Relaxed structures from a DFT study of AlH2I adsorbed on Mo(110)

They can include metastable forms and reference structures, such as a clean host or a free molecule. Learned potentials proposed many of the starting structures, and made any amorphous part.

A slab (AlH2IMo64), relaxed in rev-vdW-DF2 with the first 32 atoms held:
68
Lattice="10.9074 0 0 -3.6358 10.2836 0 0 0 25" pbc="T T F"
Mo 0 0 6
Mo 2.727 0 6
Mo 5.454 0 6
Mo 8.181 0 6
Mo -0.909 2.571 6
Mo 1.818 2.571 6
Mo 4.545 2.571 6
Mo 7.272 2.571 6
Mo -1.818 5.142 6
Mo 0.909 5.142 6
Mo 3.636 5.142 6
Mo 6.363 5.142 6
Mo -2.727 7.713 6
Mo 0 7.713 6
Mo 2.727 7.713 6
Mo 5.454 7.713 6
Mo 0.909 1.285 8.226
Mo 3.636 1.285 8.226
Mo 6.363 1.285 8.226
Mo 9.089 1.285 8.226
Mo 0 3.856 8.226
Mo 2.727 3.856 8.226
Mo 5.454 3.856 8.226
Mo 8.181 3.856 8.226
Mo -0.909 6.427 8.226
Mo 1.818 6.427 8.226
Mo 4.545 6.427 8.226
Mo 7.272 6.427 8.226
Mo -1.818 8.998 8.226
Mo 0.909 8.998 8.226
Mo 3.636 8.998 8.226
Mo 6.363 8.998 8.226
Mo 1.832 2.59 10.446
Mo 4.56 2.582 10.449
Mo 8.176 7.692 10.447
Mo 2.724 0.017 10.455
Mo 5.453 0 10.461
Mo 8.181 0.002 10.462
Mo -0.901 2.567 10.468
Mo 7.275 2.567 10.461
Mo -1.814 5.137 10.457
Mo 0.906 5.146 10.46
Mo 3.636 5.145 10.47
Mo 6.365 5.144 10.467
Mo -0.008 7.72 10.467
Mo 2.724 7.717 10.47
Mo 5.45 7.715 10.473
Mo -3.629 10.27 10.469
Mo 3.668 1.294 12.589
Mo 6.368 1.274 12.611
Mo 9.07 1.289 12.615
Mo 5.442 3.846 12.598
Mo 8.174 3.849 12.597
Mo -0.015 3.889 12.613
Mo 2.716 3.865 12.6
Mo -0.897 6.391 12.611
Mo 1.817 6.44 12.601
Mo 4.547 6.418 12.611
Mo 7.267 6.413 12.587
Mo 0.9 9.01 12.628
Mo 3.62 8.997 12.604
Mo 6.336 9.001 12.591
Mo 0.869 1.337 12.659
Mo -1.816 8.934 12.653
H 0.663 1.261 14.477
H -2.145 8.927 14.46
Al 2.194 0.272 14.703
I 2.914 0.481 17.078

A slab (AlH2IMo64), relaxed in rev-vdW-DF2 with the first 32 atoms held:
68
Lattice="10.9074 0 0 -3.6358 10.2836 0 0 0 25" pbc="T T F"
Mo 0 0 6
Mo 2.727 0 6
Mo 5.454 0 6
Mo 8.181 0 6
Mo -0.909 2.571 6
Mo 1.818 2.571 6
Mo 4.545 2.571 6
Mo 7.272 2.571 6
Mo -1.818 5.142 6
Mo 0.909 5.142 6
Mo 3.636 5.142 6
Mo 6.363 5.142 6
Mo -2.727 7.713 6
Mo 0 7.713 6
Mo 2.727 7.713 6
Mo 5.454 7.713 6
Mo 0.909 1.285 8.226
Mo 3.636 1.285 8.226
Mo 6.363 1.285 8.226
Mo 9.089 1.285 8.226
Mo 0 3.856 8.226
Mo 2.727 3.856 8.226
Mo 5.454 3.856 8.226
Mo 8.181 3.856 8.226
Mo -0.909 6.427 8.226
Mo 1.818 6.427 8.226
Mo 4.545 6.427 8.226
Mo 7.272 6.427 8.226
Mo -1.818 8.998 8.226
Mo 0.909 8.998 8.226
Mo 3.636 8.998 8.226
Mo 6.363 8.998 8.226
Mo 2.721 0.011 10.471
Mo -0.906 2.562 10.47
Mo 1.826 2.592 10.451
Mo 4.546 2.566 10.469
Mo 7.271 2.57 10.454
Mo -1.816 5.139 10.457
Mo 0.905 5.146 10.462
Mo 3.637 5.143 10.475
Mo 6.367 5.139 10.464
Mo -0.006 7.717 10.463
Mo 2.724 7.718 10.463
Mo 5.441 7.701 10.458
Mo 8.168 7.709 10.464
Mo -3.623 10.27 10.459
Mo 1.819 10.279 10.459
Mo 4.548 10.282 10.466
Mo 3.657 1.289 12.592
Mo 6.369 1.293 12.605
Mo 9.06 1.312 12.594
Mo 0.898 1.358 12.639
Mo 5.456 3.848 12.609
Mo -0.012 3.9 12.613
Mo 2.737 3.86 12.595
Mo 8.177 3.85 12.605
Mo -0.892 6.385 12.621
Mo 1.815 6.429 12.6
Mo 4.544 6.404 12.584
Mo 7.28 6.393 12.594
Mo 0.937 8.993 12.62
Mo 3.593 9.016 12.617
Mo 6.315 8.953 12.619
Mo -1.73 8.917 12.669
H 0.861 1.425 14.574
H -1.67 8.943 14.586
Al -3.066 10.009 14.579
I 5.594 9.034 15.499

A slab (AlH2IMo64), relaxed in rev-vdW-DF2 with the first 32 atoms held:
68
Lattice="10.9074 0 0 -3.6358 10.2836 0 0 0 25" pbc="T T F"
Mo 0 0 6
Mo 2.727 0 6
Mo 5.454 0 6
Mo 8.181 0 6
Mo -0.909 2.571 6
Mo 1.818 2.571 6
Mo 4.545 2.571 6
Mo 7.272 2.571 6
Mo -1.818 5.142 6
Mo 0.909 5.142 6
Mo 3.636 5.142 6
Mo 6.363 5.142 6
Mo -2.727 7.713 6
Mo 0 7.713 6
Mo 2.727 7.713 6
Mo 5.454 7.713 6
Mo 0.909 1.285 8.226
Mo 3.636 1.285 8.226
Mo 6.363 1.285 8.226
Mo 9.089 1.285 8.226
Mo 0 3.856 8.226
Mo 2.727 3.856 8.226
Mo 5.454 3.856 8.226
Mo 8.181 3.856 8.226
Mo -0.909 6.427 8.226
Mo 1.818 6.427 8.226
Mo 4.545 6.427 8.226
Mo 7.272 6.427 8.226
Mo -1.818 8.998 8.226
Mo 0.909 8.998 8.226
Mo 3.636 8.998 8.226
Mo 6.363 8.998 8.226
Mo 6.367 5.162 10.447
Mo -0.924 10.272 10.449
Mo 1.804 10.264 10.446
Mo 8.173 0.004 10.467
Mo 10.904 0.004 10.461
Mo 1.818 2.571 10.461
Mo 4.548 2.554 10.455
Mo 7.265 2.585 10.469
Mo 9.998 2.569 10.462
Mo -1.814 5.14 10.473
Mo 0.912 5.137 10.47
Mo 3.643 5.134 10.467
Mo -0.001 7.71 10.47
Mo 2.73 7.709 10.46
Mo 5.45 7.717 10.457
Mo 8.178 7.71 10.467
Mo 0.903 1.297 12.61
Mo 3.603 1.277 12.589
Mo 9.11 1.282 12.615
Mo 2.736 3.845 12.627
Mo 0.015 3.858 12.604
Mo 8.207 3.854 12.591
Mo -0.911 6.437 12.611
Mo 1.819 6.415 12.601
Mo 7.276 6.442 12.587
Mo 4.534 6.463 12.611
Mo -1.806 9.008 12.598
Mo 0.919 8.99 12.6
Mo 3.651 8.965 12.613
Mo 6.369 9.006 12.597
Mo 6.404 1.232 12.658
Mo 5.451 3.921 12.654
H 6.611 1.309 14.476
H 5.786 3.925 14.459
Al 5.079 2.295 14.704
I 4.361 2.085 17.079

A slab (AlH2IMo64), relaxed in rev-vdW-DF2 with the first 32 atoms held:
68
Lattice="10.9074 0 0 -3.6358 10.2836 0 0 0 25" pbc="T T F"
Mo 0 0 6
Mo 2.727 0 6
Mo 5.454 0 6
Mo 8.181 0 6
Mo -0.909 2.571 6
Mo 1.818 2.571 6
Mo 4.545 2.571 6
Mo 7.272 2.571 6
Mo -1.818 5.142 6
Mo 0.909 5.142 6
Mo 3.636 5.142 6
Mo 6.363 5.142 6
Mo -2.727 7.713 6
Mo 0 7.713 6
Mo 2.727 7.713 6
Mo 5.454 7.713 6
Mo 0.909 1.285 8.226
Mo 3.636 1.285 8.226
Mo 6.363 1.285 8.226
Mo 9.089 1.285 8.226
Mo 0 3.856 8.226
Mo 2.727 3.856 8.226
Mo 5.454 3.856 8.226
Mo 8.181 3.856 8.226
Mo -0.909 6.427 8.226
Mo 1.818 6.427 8.226
Mo 4.545 6.427 8.226
Mo 7.272 6.427 8.226
Mo -1.818 8.998 8.226
Mo 0.909 8.998 8.226
Mo 3.636 8.998 8.226
Mo 6.363 8.998 8.226
Mo -0.903 2.592 10.442
Mo 3.626 5.124 10.441
Mo 2.727 0.001 10.456
Mo 5.459 0 10.462
Mo 10.902 0.01 10.473
Mo 1.821 2.566 10.471
Mo 4.552 2.562 10.461
Mo 7.276 2.571 10.464
Mo 0.904 5.145 10.468
Mo 6.354 5.14 10.451
Mo 9.087 5.145 10.458
Mo -2.72 7.725 10.454
Mo 0.004 7.714 10.458
Mo 2.72 7.696 10.451
Mo 5.461 7.727 10.473
Mo 4.548 10.28 10.476
Mo 0.921 1.281 12.599
Mo 3.643 1.278 12.608
Mo 6.312 1.335 12.627
Mo 9.083 1.321 12.606
Mo 0 3.854 12.596
Mo 2.717 3.851 12.587
Mo 5.476 3.854 12.607
Mo 8.181 3.868 12.612
Mo -0.897 6.43 12.612
Mo 1.793 6.428 12.611
Mo 4.5 6.398 12.635
Mo 7.32 6.416 12.613
Mo -1.813 8.995 12.606
Mo 0.911 9.004 12.605
Mo 3.582 9.043 12.612
Mo 6.422 8.955 12.683
H 4.142 6.62 14.424
Al 5.884 6.883 14.807
I 4.987 10.051 14.926
H 5.966 6.954 16.394
